Relaxed structures from a DFT study of S substituting for Ni at the Σ11 (113)[1-10] symmetric tilt grain boundary in fluorite NiSi2

They can include metastable forms and reference structures, such as a clean host or a free molecule. Learned potentials proposed many of the starting structures, and made any amorphous part.

A slab (Ni41SSi84), relaxed in r2SCAN with the first 21 atoms held:
126
Lattice="5.7128 -6.3158 0 5.7128 6.3158 0 0 0 35.05" pbc="T T F"
Ni 3.911 -2.376 16.39
Ni 7.72 -2.376 16.39
Ni 5.816 3.94 16.39
Si 3.719 -0.104 16.989
Si 7.528 -0.104 16.989
Si 5.624 6.212 16.989
Si 3.239 -3.394 18.323
Si 7.047 -3.394 18.323
Si 5.179 -1.893 18.329
Si 8.988 -1.893 18.329
Ni 1.791 0.472 18.328
Ni 5.599 0.472 18.328
Ni 9.408 0.472 18.328
Si 5.143 2.922 18.323
Si 7.084 4.423 18.329
Si 3.718 -0.099 19.673
Si 7.527 -0.099 19.673
Si 5.623 6.217 19.673
Ni 3.9 -2.373 20.252
Ni 7.709 -2.373 20.252
Ni 5.804 3.943 20.252
Si 5.749 -2.817 6.495
Si 3.845 3.499 6.496
Si 7.654 3.499 6.496
Ni 1.941 -0.484 6.908
Ni 5.75 -0.484 6.908
Ni 9.559 -0.484 6.908
Si 1.936 1.873 7.083
Si 5.744 1.873 7.083
Si 9.553 1.873 7.083
Si 5.751 -6.231 7.938
Si 3.846 0.085 7.938
Si 7.655 0.084 7.938
Ni 5.746 -3.959 8.575
Ni 3.841 2.357 8.575
Ni 7.65 2.356 8.575
Si 1.939 -1.662 8.81
Si 5.748 -1.662 8.81
Si 9.556 -1.662 8.81
Si 3.842 -3.407 9.694
Si 7.65 -3.407 9.694
Si 5.746 2.909 9.695
Ni 3.845 -1.091 10.037
Ni 7.653 -1.091 10.037
Ni 5.749 5.225 10.037
Si 5.741 -5.144 10.488
Si 3.837 1.172 10.489
Si 7.645 1.172 10.489
Si 1.94 -0.552 11.231
Si 5.749 -0.553 11.231
Si 9.557 -0.553 11.231
Ni 1.93 1.723 11.745
Ni 5.738 1.722 11.746
Ni 9.548 1.723 11.744
Si 3.85 -2.287 12.03
Si 7.658 -2.287 12.03
Si 5.754 4.028 12.03
Si 5.739 -4.033 12.956
Si 3.834 2.283 12.956
Si 7.644 2.283 12.955
Ni 1.945 -1.727 13.211
Ni 5.753 -1.726 13.212
Ni 9.562 -1.727 13.211
Si 1.932 0.531 13.732
Si 5.74 0.531 13.734
Si 9.549 0.531 13.732
Si 3.846 -1.198 14.478
Si 7.655 -1.198 14.478
Si 5.75 5.117 14.478
Ni 5.734 -5.241 14.958
Ni 3.829 1.075 14.96
Ni 7.639 1.075 14.956
Si 5.787 -2.894 15.27
Si 3.883 3.422 15.27
Si 7.691 3.421 15.269
Si 1.903 1.607 16.233
Si 5.714 1.606 16.232
Si 9.521 1.606 16.232
Si 1.891 1.615 20.427
Si 5.703 1.612 20.422
Si 9.509 1.612 20.428
Si 5.778 -2.889 21.388
Si 3.867 3.426 21.398
Si 7.677 3.419 21.384
Ni 5.719 -5.228 21.69
Ni 3.816 1.084 21.669
Ni 7.62 1.076 21.69
Si 3.828 -1.191 22.18
Si 7.645 -1.2 22.185
Si 5.734 5.13 22.169
Si 1.927 0.533 22.921
Si 5.713 0.545 22.939
Si 9.534 0.558 22.933
Ni 1.914 -1.734 23.424
Ni 5.752 -1.718 23.414
Ni 9.551 -1.707 23.42
Si 5.735 -4.011 23.714
Si 3.806 2.285 23.714
Si 7.617 2.29 23.692
Si 3.84 -2.218 24.634
Si 5.726 4.052 24.648
Si 7.65 -2.297 24.686
Ni 1.911 1.698 24.862
Ni 5.713 1.728 24.903
Ni 9.518 1.789 24.893
Si 5.808 -0.555 25.418
Si 1.892 -0.534 25.422
Si 9.556 -0.498 25.381
Si 5.739 -5.078 26.162
Si 7.624 1.223 26.157
Ni 3.856 -0.94 26.514
Si 3.72 1.461 26.495
Ni 7.734 -1.076 26.624
Ni 5.665 5.243 26.613
Si 5.651 2.939 26.943
Si 3.854 -3.316 27.019
Si 7.986 -3.193 27.724
Ni 5.831 -3.802 27.996
Si 1.957 -1.459 27.962
Si 5.747 -1.481 27.955
Ni 7.58 2.544 27.978
Si 9.541 -1.021 28.211
Si 7.55 0.333 28.547
Si 5.88 -6.019 28.557
Si 3.854 0.044 28.62
S 3.484 3.616 29.493

A slab (Ni41SSi84), relaxed in r2SCAN with the first 21 atoms held:
126
Lattice="5.7128 -6.3158 0 5.7128 6.3158 0 0 0 35.05" pbc="T T F"
Ni 3.911 -2.376 16.39
Ni 7.72 -2.376 16.39
Ni 5.816 3.94 16.39
Si 3.719 -0.104 16.989
Si 7.528 -0.104 16.989
Si 5.624 6.212 16.989
Si 3.239 -3.394 18.323
Si 7.047 -3.394 18.323
Si 5.179 -1.893 18.329
Si 8.988 -1.893 18.329
Ni 1.791 0.472 18.328
Ni 5.599 0.472 18.328
Ni 9.408 0.472 18.328
Si 5.143 2.922 18.323
Si 7.084 4.423 18.329
Si 3.718 -0.099 19.673
Si 7.527 -0.099 19.673
Si 5.623 6.217 19.673
Ni 3.9 -2.373 20.252
Ni 7.709 -2.373 20.252
Ni 5.804 3.943 20.252
Si 5.894 -2.687 6.486
S 9.569 0.306 6.536
Si 3.848 3.355 6.536
Si 7.517 3.634 6.494
Ni 1.883 -0.427 6.939
Ni 5.816 -0.433 6.939
Si 3.848 -3.866 7.066
Si 1.929 1.879 7.101
Si 5.748 1.87 7.117
Si 5.715 -6.151 7.934
Si 3.85 0 7.942
Si 7.701 0.155 7.926
Ni 5.742 -3.901 8.578
Ni 3.837 2.215 8.645
Ni 7.657 2.409 8.574
Si 9.559 -1.817 8.728
Si 1.956 -1.626 8.826
Si 5.739 -1.625 8.827
Si 3.842 -3.404 9.738
Si 7.662 -3.415 9.712
Si 5.733 2.895 9.71
Ni 7.715 -1.059 9.943
Ni 5.691 5.254 9.94
Ni 3.847 -1.129 10.095
Si 5.726 -5.121 10.48
Si 7.668 1.195 10.48
Si 3.838 1.118 10.553
Si 1.903 -0.549 11.206
Si 5.788 -0.549 11.208
Si 9.559 -0.548 11.234
Ni 1.913 1.723 11.755
Ni 5.759 1.723 11.753
Ni 9.55 1.716 11.765
Si 7.676 -2.274 11.995
Si 5.741 4.042 11.993
Si 3.853 -2.297 12.069
Si 5.736 -4.026 12.972
Si 3.836 2.27 12.962
Si 7.649 2.29 12.971
Ni 1.922 -1.71 13.194
Ni 5.782 -1.71 13.195
Ni 9.564 -1.738 13.204
Si 1.924 0.54 13.743
Si 5.751 0.541 13.742
Si 9.551 0.521 13.741
Si 3.849 -1.197 14.466
Si 7.665 -1.195 14.483
Si 5.744 5.12 14.482
Ni 5.728 -5.236 14.969
Ni 3.831 1.07 14.965
Ni 7.648 1.08 14.968
Si 5.791 -2.885 15.268
Si 3.883 3.421 15.269
Si 7.688 3.431 15.267
Si 1.906 1.607 16.235
Si 5.715 1.606 16.235
Si 9.523 1.607 16.242
Si 1.895 1.613 20.427
Si 5.704 1.613 20.426
Si 9.513 1.612 20.427
Si 5.775 -2.888 21.382
Si 3.87 3.428 21.382
Si 7.679 3.428 21.382
Ni 5.723 -5.226 21.7
Ni 3.819 1.09 21.699
Ni 7.628 1.09 21.7
Si 3.832 -1.187 22.164
Si 7.641 -1.187 22.164
Si 5.737 5.128 22.164
Si 1.922 0.549 22.94
Si 5.73 0.549 22.94
Si 9.538 0.549 22.941
Ni 1.931 -1.715 23.413
Ni 5.739 -1.715 23.414
Ni 9.547 -1.716 23.413
Si 5.727 -4.015 23.712
Si 3.822 2.3 23.712
Si 7.631 2.301 23.712
Si 3.834 -2.264 24.617
Si 7.643 -2.264 24.616
Si 5.739 4.052 24.616
Ni 1.918 1.76 24.918
Ni 5.726 1.76 24.918
Ni 9.535 1.761 24.919
Si 1.93 -0.529 25.399
Si 5.738 -0.529 25.399
Si 9.547 -0.528 25.398
Si 5.728 -5.103 26.185
Si 3.824 1.213 26.185
Si 7.633 1.213 26.185
Ni 3.834 -1.061 26.529
Ni 7.643 -1.061 26.527
Ni 5.738 5.254 26.528
Si 3.832 -3.352 27.045
Si 7.641 -3.352 27.045
Si 5.736 2.964 27.045
Si 1.925 -1.544 27.979
Si 5.734 -1.544 27.979
Si 9.542 -1.543 27.979
Ni 5.736 -3.906 28.075
Ni 3.831 2.41 28.075
Ni 7.64 2.41 28.075
Si 5.74 -6.202 28.563
Si 3.835 0.114 28.563
Si 7.643 0.114 28.563

A slab (Ni41SSi84), relaxed in r2SCAN with the first 21 atoms held:
126
Lattice="5.7128 -6.3158 0 5.7128 6.3158 0 0 0 35.05" pbc="T T F"
Ni 3.911 -2.376 16.39
Ni 7.72 -2.376 16.39
Ni 5.816 3.94 16.39
Si 3.719 -0.104 16.989
Si 7.528 -0.104 16.989
Si 5.624 6.212 16.989
Si 3.239 -3.394 18.323
Si 7.047 -3.394 18.323
Si 5.179 -1.893 18.329
Si 8.988 -1.893 18.329
Ni 1.791 0.472 18.328
Ni 5.599 0.472 18.328
Ni 9.408 0.472 18.328
Si 5.143 2.922 18.323
Si 7.084 4.423 18.329
Si 3.718 -0.099 19.673
Si 7.527 -0.099 19.673
Si 5.623 6.217 19.673
Ni 3.9 -2.373 20.252
Ni 7.709 -2.373 20.252
Ni 5.804 3.943 20.252
S 8.953 0.427 6.034
Si 5.771 -2.745 6.467
Si 3.853 3.389 6.502
Si 7.501 3.681 6.523
Ni 5.688 -0.47 6.933
Si 3.732 -4.01 6.973
Ni 1.855 -0.386 6.978
Si 1.917 1.921 7.087
Si 5.705 1.865 7.149
Si 7.634 0.202 7.802
Si 3.792 0.077 7.992
Si 5.677 -6.274 8.055
Ni 5.635 -3.994 8.525
Si 9.636 -1.622 8.645
Ni 3.825 2.343 8.63
Ni 7.623 2.409 8.559
Si 5.708 -1.688 8.796
Si 1.928 -1.617 8.86
Si 3.802 -3.399 9.73
Si 7.591 -3.417 9.656
Si 5.721 2.914 9.734
Ni 7.703 -1.058 9.861
Ni 3.854 -1.098 10.08
Ni 5.766 5.202 10.121
Si 5.719 -5.146 10.479
Si 3.835 1.166 10.524
Si 7.646 1.188 10.466
Si 9.539 -0.561 11.217
Si 5.799 -0.546 11.182
Si 1.953 -0.547 11.277
Ni 1.907 1.737 11.73
Ni 5.754 1.711 11.762
Ni 9.529 1.715 11.753
Si 7.676 -2.263 11.957
Si 3.846 -2.294 12.056
Si 5.758 4.012 12.072
Si 3.825 2.277 12.95
Si 5.727 -4.034 12.955
Si 7.642 2.29 12.973
Ni 1.952 -1.721 13.247
Ni 5.784 -1.72 13.172
Ni 9.546 -1.734 13.208
Si 1.924 0.544 13.735
Si 5.746 0.527 13.739
Si 9.544 0.523 13.732
Si 3.868 -1.196 14.476
Si 7.655 -1.2 14.478
Si 5.739 5.121 14.482
Ni 5.725 -5.237 14.962
Ni 3.829 1.076 14.956
Ni 7.64 1.074 14.966
Si 5.79 -2.886 15.256
Si 3.879 3.422 15.27
Si 7.694 3.418 15.287
Si 1.903 1.606 16.233
Si 5.712 1.608 16.231
Si 9.52 1.607 16.236
Si 1.895 1.614 20.426
Si 5.704 1.614 20.427
Si 9.512 1.613 20.427
Si 5.775 -2.888 21.383
Si 3.87 3.427 21.382
Si 7.679 3.427 21.381
Ni 5.723 -5.226 21.7
Ni 3.819 1.089 21.699
Ni 7.627 1.089 21.7
Si 3.833 -1.188 22.165
Si 7.64 -1.188 22.165
Si 5.736 5.128 22.164
Si 1.921 0.549 22.939
Si 5.73 0.548 22.94
Si 9.538 0.548 22.94
Ni 1.93 -1.716 23.413
Ni 5.738 -1.716 23.415
Ni 9.547 -1.716 23.413
Si 5.726 -4.016 23.712
Si 3.822 2.3 23.712
Si 7.631 2.3 23.711
Si 3.834 -2.265 24.617
Si 7.643 -2.265 24.616
Si 5.739 4.051 24.616
Ni 1.918 1.76 24.918
Ni 5.727 1.76 24.918
Ni 9.535 1.76 24.918
Si 1.93 -0.529 25.398
Si 5.738 -0.529 25.399
Si 9.547 -0.529 25.398
Si 5.728 -5.104 26.185
Si 3.824 1.212 26.185
Si 7.632 1.212 26.185
Ni 3.834 -1.062 26.528
Ni 7.643 -1.062 26.528
Ni 5.738 5.254 26.527
Si 3.832 -3.353 27.045
Si 7.641 -3.352 27.045
Si 5.736 2.963 27.045
Si 1.925 -1.544 27.978
Si 5.734 -1.544 27.978
Si 9.542 -1.544 27.978
Ni 5.736 -3.907 28.075
Ni 3.831 2.409 28.075
Ni 7.64 2.409 28.075
Si 5.739 -6.202 28.562
Si 3.835 0.114 28.563
Si 7.643 0.113 28.563

A slab (Ni41SSi84), relaxed in r2SCAN with the first 21 atoms held:
126
Lattice="5.7128 -6.3158 0 5.7128 6.3158 0 0 0 35.05" pbc="T T F"
Ni 3.911 -2.376 16.39
Ni 7.72 -2.376 16.39
Ni 5.816 3.94 16.39
Si 3.719 -0.104 16.989
Si 7.528 -0.104 16.989
Si 5.624 6.212 16.989
Si 3.239 -3.394 18.323
Si 7.047 -3.394 18.323
Si 5.179 -1.893 18.329
Si 8.988 -1.893 18.329
Ni 1.791 0.472 18.328
Ni 5.599 0.472 18.328
Ni 9.408 0.472 18.328
Si 5.143 2.922 18.323
Si 7.084 4.423 18.329
Si 3.718 -0.099 19.673
Si 7.527 -0.099 19.673
Si 5.623 6.217 19.673
Ni 3.9 -2.373 20.252
Ni 7.709 -2.373 20.252
Ni 5.804 3.943 20.252
S 7.647 -3.536 5.51
Si 5.628 -2.689 6.465
Si 7.648 3.421 6.492
Si 3.966 3.63 6.46
Ni 5.753 -0.442 6.921
Ni 9.544 -0.444 6.922
Ni 1.937 -0.631 6.969
Si 5.753 1.868 7.074
Si 9.534 1.864 7.073
Si 1.934 1.63 7.356
Si 5.739 -6.256 7.929
Si 3.846 0.064 7.932
Si 7.65 0.071 7.989
Ni 5.753 -3.944 8.514
Ni 3.827 2.374 8.516
Ni 7.646 2.318 8.609
Si 5.783 -1.651 8.822
Si 9.514 -1.651 8.823
Si 1.935 -1.73 8.868
Si 3.851 -3.408 9.683
Si 7.646 -3.382 9.694
Si 5.729 2.909 9.685
Ni 3.857 -1.087 10.026
Ni 5.73 5.229 10.027
Ni 7.649 -1.105 10.086
Si 5.734 -5.138 10.463
Si 3.842 1.179 10.464
Si 7.643 1.16 10.517
Si 1.937 -0.549 11.218
Si 5.741 -0.548 11.251
Si 9.559 -0.548 11.251
Ni 1.929 1.725 11.716
Ni 5.726 1.732 11.741
Ni 9.558 1.731 11.739
Si 3.856 -2.282 12.029
Si 5.744 4.034 12.031
Si 7.657 -2.294 12.062
Si 7.643 2.287 12.948
Si 5.744 -4.028 12.954
Si 3.826 2.288 12.955
Ni 1.944 -1.721 13.195
Ni 5.75 -1.723 13.224
Ni 9.563 -1.723 13.225
Si 1.932 0.535 13.722
Si 5.736 0.537 13.734
Si 9.553 0.537 13.732
Si 3.84 -1.197 14.48
Si 7.653 -1.193 14.485
Si 5.754 5.119 14.481
Ni 5.739 -5.237 14.955
Ni 3.824 1.079 14.956
Ni 7.639 1.081 14.952
Si 5.788 -2.893 15.277
Si 3.883 3.423 15.278
Si 7.691 3.429 15.263
Si 1.905 1.609 16.234
Si 5.712 1.607 16.232
Si 9.523 1.608 16.233
Si 1.894 1.614 20.424
Si 5.703 1.613 20.423
Si 9.512 1.615 20.437
Si 5.776 -2.887 21.381
Si 3.87 3.425 21.386
Si 7.679 3.429 21.381
Ni 5.734 -5.224 21.708
Ni 3.818 1.085 21.684
Ni 7.615 1.093 21.71
Si 3.831 -1.191 22.164
Si 7.64 -1.186 22.165
Si 5.736 5.13 22.166
Si 9.538 0.555 22.931
Si 1.938 0.551 22.953
Si 5.712 0.553 22.953
Ni 1.927 -1.72 23.407
Ni 5.74 -1.718 23.405
Ni 9.546 -1.71 23.411
Si 5.743 -4.011 23.72
Si 3.822 2.295 23.702
Si 7.613 2.304 23.722
Si 7.639 -2.272 24.617
Si 3.834 -2.246 24.624
Si 5.739 4.045 24.617
Ni 1.948 1.757 24.939
Ni 5.694 1.757 24.944
Ni 9.535 1.771 24.905
Si 1.925 -0.536 25.393
Si 5.744 -0.54 25.392
Si 9.546 -0.508 25.384
Si 5.734 -5.106 26.155
Si 7.626 1.207 26.154
Si 3.822 1.302 26.419
Ni 7.655 -1.069 26.522
Ni 3.835 -1.025 26.525
Ni 5.723 5.25 26.522
Si 3.833 -3.363 27.058
Si 7.795 -3.361 27.116
Si 5.583 2.956 27.111
Si 1.931 -1.551 27.946
Si 9.543 -1.508 27.883
Ni 5.81 -3.888 28.014
Si 5.725 -1.55 27.951
Ni 7.566 2.427 28.013
Si 5.795 -6.148 28.536
Si 7.595 0.164 28.534
Si 3.829 -0.003 28.631

A slab (Ni41SSi84), relaxed in r2SCAN with the first 21 atoms held:
126
Lattice="5.7128 -6.3158 0 5.7128 6.3158 0 0 0 35.05" pbc="T T F"
Ni 3.911 -2.376 16.39
Ni 7.72 -2.376 16.39
Ni 5.816 3.94 16.39
Si 3.719 -0.104 16.989
Si 7.528 -0.104 16.989
Si 5.624 6.212 16.989
Si 3.239 -3.394 18.323
Si 7.047 -3.394 18.323
Si 5.179 -1.893 18.329
Si 8.988 -1.893 18.329
Ni 1.791 0.472 18.328
Ni 5.599 0.472 18.328
Ni 9.408 0.472 18.328
Si 5.143 2.922 18.323
Si 7.084 4.423 18.329
Si 3.718 -0.099 19.673
Si 7.527 -0.099 19.673
Si 5.623 6.217 19.673
Ni 3.9 -2.373 20.252
Ni 7.709 -2.373 20.252
Ni 5.804 3.943 20.252
S 7.848 -0.86 5.996
Si 3.602 3.523 6.393
Si 5.64 -2.914 6.505
Si 7.496 3.536 6.53
Ni 5.772 -0.567 6.871
Ni 1.798 -0.48 6.998
Si 1.848 1.845 7.077
Si 5.736 1.807 7.168
Si 9.581 1.875 7.266
Si 11.216 0.071 7.842
Si 3.825 0.051 7.872
Si 7.713 0.08 7.964
Ni 3.821 2.384 8.516
Ni 5.75 -3.944 8.649
Ni 7.675 2.276 8.576
Si 9.612 -1.626 8.714
Si 1.94 -1.709 8.84
Si 5.718 -1.661 8.827
Si 3.836 -3.392 9.727
Si 7.66 -3.429 9.718
Si 5.734 2.895 9.668
Ni 3.841 -1.078 10.035
Ni 7.693 -1.089 9.959
Ni 5.75 5.208 10.033
Si 5.753 -5.16 10.522
Si 3.815 1.189 10.458
Si 7.649 1.166 10.545
Si 9.566 -0.555 11.231
Si 1.937 -0.542 11.229
Si 5.767 -0.545 11.2
Ni 5.718 1.729 11.729
Ni 1.938 1.721 11.774
Ni 9.552 1.727 11.768
Si 3.85 -2.277 12.04
Si 7.671 -2.284 12.002
Si 5.743 4.027 12.03
Si 5.744 -4.029 12.966
Si 3.836 2.281 12.968
Si 7.633 2.288 12.959
Ni 1.938 -1.725 13.205
Ni 5.771 -1.711 13.184
Ni 9.556 -1.722 13.212
Si 1.935 0.531 13.745
Si 5.735 0.54 13.73
Si 9.551 0.532 13.747
Si 3.852 -1.198 14.473
Si 7.654 -1.194 14.482
Si 5.748 5.12 14.478
Ni 5.735 -5.237 14.968
Ni 3.833 1.071 14.97
Ni 7.633 1.081 14.957
Si 5.79 -2.883 15.261
Si 3.881 3.423 15.27
Si 7.69 3.427 15.272
Si 1.907 1.607 16.237
Si 5.714 1.607 16.237
Si 9.52 1.606 16.234
Si 1.896 1.613 20.426
Si 5.705 1.613 20.427
Si 9.512 1.614 20.427
Si 5.775 -2.888 21.382
Si 3.871 3.427 21.381
Si 7.679 3.428 21.381
Ni 5.723 -5.226 21.699
Ni 3.82 1.089 21.699
Ni 7.628 1.089 21.7
Si 3.832 -1.188 22.164
Si 7.641 -1.187 22.164
Si 5.737 5.128 22.164
Si 1.922 0.548 22.938
Si 5.73 0.549 22.939
Si 9.539 0.549 22.94
Ni 1.93 -1.716 23.413
Ni 5.739 -1.716 23.413
Ni 9.547 -1.716 23.413
Si 5.727 -4.015 23.711
Si 3.823 2.3 23.711
Si 7.631 2.3 23.711
Si 3.834 -2.265 24.616
Si 7.643 -2.265 24.616
Si 5.739 4.051 24.616
Ni 1.918 1.76 24.917
Ni 5.727 1.76 24.918
Ni 9.535 1.76 24.918
Si 1.93 -0.529 25.398
Si 5.739 -0.529 25.398
Si 9.547 -0.529 25.398
Si 5.729 -5.104 26.184
Si 3.824 1.212 26.184
Si 7.633 1.212 26.184
Ni 3.834 -1.062 26.527
Ni 7.643 -1.062 26.527
Ni 5.739 5.254 26.527
Si 3.832 -3.353 27.044
Si 7.641 -3.353 27.044
Si 5.737 2.963 27.044
Si 1.925 -1.544 27.978
Si 5.734 -1.544 27.978
Si 9.542 -1.544 27.978
Ni 5.736 -3.907 28.074
Ni 3.832 2.409 28.074
Ni 7.64 2.409 28.074
Si 5.739 -6.203 28.562
Si 3.835 0.113 28.562
Si 7.644 0.113 28.562

A slab (Ni41SSi84), relaxed in r2SCAN with the first 21 atoms held:
126
Lattice="5.7128 -6.3158 0 5.7128 6.3158 0 0 0 35.05" pbc="T T F"
Ni 3.911 -2.376 16.39
Ni 7.72 -2.376 16.39
Ni 5.816 3.94 16.39
Si 3.719 -0.104 16.989
Si 7.528 -0.104 16.989
Si 5.624 6.212 16.989
Si 3.239 -3.394 18.323
Si 7.047 -3.394 18.323
Si 5.179 -1.893 18.329
Si 8.988 -1.893 18.329
Ni 1.791 0.472 18.328
Ni 5.599 0.472 18.328
Ni 9.408 0.472 18.328
Si 5.143 2.922 18.323
Si 7.084 4.423 18.329
Si 3.718 -0.099 19.673
Si 7.527 -0.099 19.673
Si 5.623 6.217 19.673
Ni 3.9 -2.373 20.252
Ni 7.709 -2.373 20.252
Ni 5.804 3.943 20.252
Si 5.751 -2.815 6.496
Si 3.847 3.501 6.496
Si 7.655 3.501 6.496
Ni 1.943 -0.482 6.909
Ni 5.751 -0.482 6.909
Ni 9.56 -0.482 6.909
Si 1.937 1.876 7.083
Si 5.745 1.876 7.084
Si 9.554 1.876 7.084
Si 5.752 -6.229 7.939
Si 3.848 0.087 7.939
Si 7.657 0.087 7.939
Ni 5.747 -3.957 8.576
Ni 3.842 2.358 8.576
Ni 7.651 2.359 8.575
Si 1.94 -1.66 8.81
Si 5.749 -1.66 8.811
Si 9.557 -1.66 8.811
Si 3.842 -3.405 9.695
Si 7.651 -3.405 9.695
Si 5.747 2.911 9.695
Ni 3.846 -1.089 10.037
Ni 7.654 -1.089 10.038
Ni 5.75 5.226 10.037
Si 5.742 -5.142 10.489
Si 3.838 1.174 10.489
Si 7.647 1.174 10.489
Si 1.941 -0.551 11.232
Si 5.75 -0.551 11.232
Si 9.558 -0.551 11.232
Ni 1.932 1.725 11.746
Ni 5.741 1.725 11.746
Ni 9.549 1.725 11.745
Si 3.85 -2.285 12.031
Si 7.659 -2.285 12.031
Si 5.755 4.031 12.031
Si 5.74 -4.031 12.957
Si 3.836 2.285 12.957
Si 7.645 2.285 12.958
Ni 1.946 -1.724 13.213
Ni 5.755 -1.724 13.213
Ni 9.563 -1.724 13.213
Si 1.933 0.533 13.733
Si 5.742 0.534 13.733
Si 9.55 0.534 13.733
Si 3.847 -1.197 14.479
Si 7.656 -1.196 14.479
Si 5.752 5.119 14.479
Ni 5.735 -5.24 14.959
Ni 3.831 1.076 14.96
Ni 7.64 1.077 14.961
Si 5.787 -2.892 15.27
Si 3.883 3.424 15.27
Si 7.692 3.425 15.27
Si 1.905 1.607 16.232
Si 5.714 1.608 16.233
Si 9.524 1.609 16.233
Si 1.894 1.611 20.421
Si 5.702 1.614 20.428
Si 9.521 1.615 20.434
Si 5.77 -2.887 21.385
Si 3.874 3.424 21.367
Si 7.683 3.425 21.379
Ni 5.743 -5.222 21.726
Ni 3.811 1.091 21.702
Ni 7.626 1.085 21.702
Si 3.83 -1.192 22.16
Si 7.628 -1.187 22.161
Si 5.743 5.125 22.163
Si 5.722 0.536 22.925
Si 9.541 0.555 22.934
Si 1.935 0.541 22.97
Ni 1.942 -1.726 23.403
Ni 5.707 -1.716 23.427
Ni 9.552 -1.718 23.391
Si 5.74 -4.014 23.738
Si 3.832 2.29 23.71
Si 7.634 2.301 23.712
Si 7.639 -2.279 24.545
Si 5.748 4.018 24.59
Si 3.816 -2.242 24.677
Ni 5.736 1.723 24.901
Ni 9.535 1.774 24.93
Ni 1.95 1.756 24.99
Si 1.936 -0.556 25.392
Si 5.724 -0.556 25.425
Si 9.539 -0.517 25.36
Si 5.7 -5.12 26.165
Si 7.629 1.146 26.151
Si 3.885 1.256 26.256
Ni 7.669 -1.166 26.511
Ni 5.731 5.249 26.465
Ni 3.815 -1 26.629
Si 7.712 -3.374 27.003
Si 3.81 -3.373 27.123
Si 5.474 2.935 27.136
Si 9.552 -1.55 27.814
Si 5.746 -1.624 27.901
Si 1.819 -1.604 27.993
Ni 7.49 2.39 27.978
Ni 5.772 -4 28.102
Si 7.492 0.123 28.52
Si 11.322 -0.001 28.571
Si 3.528 0.04 28.747
S 2.142 1.989 28.974

A slab (Ni41SSi84), relaxed in r2SCAN with the first 21 atoms held:
126
Lattice="5.7128 -6.3158 0 5.7128 6.3158 0 0 0 35.05" pbc="T T F"
Ni 3.911 -2.376 16.39
Ni 7.72 -2.376 16.39
Ni 5.816 3.94 16.39
Si 3.719 -0.104 16.989
Si 7.528 -0.104 16.989
Si 5.624 6.212 16.989
Si 3.239 -3.394 18.323
Si 7.047 -3.394 18.323
Si 5.179 -1.893 18.329
Si 8.988 -1.893 18.329
Ni 1.791 0.472 18.328
Ni 5.599 0.472 18.328
Ni 9.408 0.472 18.328
Si 5.143 2.922 18.323
Si 7.084 4.423 18.329
Si 3.718 -0.099 19.673
Si 7.527 -0.099 19.673
Si 5.623 6.217 19.673
Ni 3.9 -2.373 20.252
Ni 7.709 -2.373 20.252
Ni 5.804 3.943 20.252
Si 5.75 -2.814 6.496
Si 3.846 3.501 6.496
Si 7.654 3.502 6.495
Ni 1.942 -0.482 6.908
Ni 5.75 -0.482 6.908
Ni 9.559 -0.482 6.908
Si 1.936 1.875 7.084
Si 5.745 1.876 7.083
Si 9.553 1.875 7.083
Si 5.751 -6.229 7.938
Si 3.847 0.087 7.939
Si 7.656 0.087 7.939
Ni 5.746 -3.957 8.575
Ni 3.842 2.359 8.576
Ni 7.65 2.359 8.575
Si 1.939 -1.66 8.81
Si 5.748 -1.66 8.81
Si 9.557 -1.659 8.81
Si 3.842 -3.405 9.694
Si 7.65 -3.405 9.695
Si 5.746 2.911 9.695
Ni 3.845 -1.089 10.037
Ni 7.654 -1.089 10.037
Ni 5.749 5.226 10.037
Si 5.742 -5.142 10.488
Si 3.838 1.174 10.489
Si 7.646 1.174 10.488
Si 1.941 -0.551 11.231
Si 5.749 -0.551 11.232
Si 9.558 -0.551 11.232
Ni 1.931 1.724 11.746
Ni 5.74 1.724 11.746
Ni 9.548 1.725 11.745
Si 3.85 -2.285 12.031
Si 7.659 -2.285 12.031
Si 5.754 4.031 12.031
Si 5.739 -4.031 12.957
Si 3.836 2.285 12.956
Si 7.644 2.284 12.958
Ni 1.946 -1.724 13.213
Ni 5.755 -1.724 13.213
Ni 9.563 -1.724 13.213
Si 1.932 0.534 13.733
Si 5.742 0.534 13.733
Si 9.55 0.534 13.732
Si 3.847 -1.196 14.479
Si 7.656 -1.197 14.479
Si 5.751 5.119 14.479
Ni 5.734 -5.239 14.961
Ni 3.831 1.076 14.958
Ni 7.64 1.077 14.962
Si 5.787 -2.891 15.27
Si 3.883 3.423 15.27
Si 7.692 3.424 15.27
Si 1.906 1.607 16.233
Si 5.713 1.607 16.233
Si 9.523 1.609 16.234
Si 1.904 1.614 20.423
Si 5.699 1.611 20.423
Si 9.514 1.617 20.444
Si 5.783 -2.882 21.38
Si 3.871 3.414 21.374
Si 7.674 3.432 21.378
Ni 5.75 -5.216 21.718
Ni 3.823 1.075 21.709
Ni 7.607 1.1 21.72
Si 3.834 -1.2 22.167
Si 7.646 -1.186 22.155
Si 5.732 5.131 22.154
Si 9.542 0.531 22.903
Si 1.941 0.555 22.974
Si 5.717 0.556 22.98
Ni 1.913 -1.721 23.406
Ni 5.758 -1.721 23.411
Ni 9.55 -1.729 23.397
Si 5.762 -4.016 23.735
Si 3.826 2.297 23.707
Si 7.601 2.302 23.738
Si 3.835 -2.328 24.563
Si 7.668 -2.243 24.631
Si 5.721 4.073 24.629
Ni 9.539 1.714 24.862
Ni 1.978 1.789 25.007
Ni 5.674 1.788 25.016
Si 1.941 -0.542 25.379
Si 5.732 -0.547 25.386
Si 9.549 -0.531 25.36
Si 5.726 -5.074 26.166
Si 7.647 1.238 26.17
Si 3.827 1.064 26.277
Ni 3.831 -1.202 26.46
Ni 7.65 -1.017 26.537
Ni 5.74 5.307 26.528
Si 3.84 -3.441 27.034
Si 7.7 -3.308 27.068
Si 5.699 3.024 27.061
Ni 5.806 -3.865 28.041
Si 5.738 -1.553 27.951
Si 1.922 -1.547 27.966
Si 9.555 -0.958 28.004
Ni 7.587 2.455 28.041
Si 3.837 -0.036 28.528
S 3.849 3.196 28.464
Si 5.896 -6.083 28.575
Si 7.501 0.238 28.57
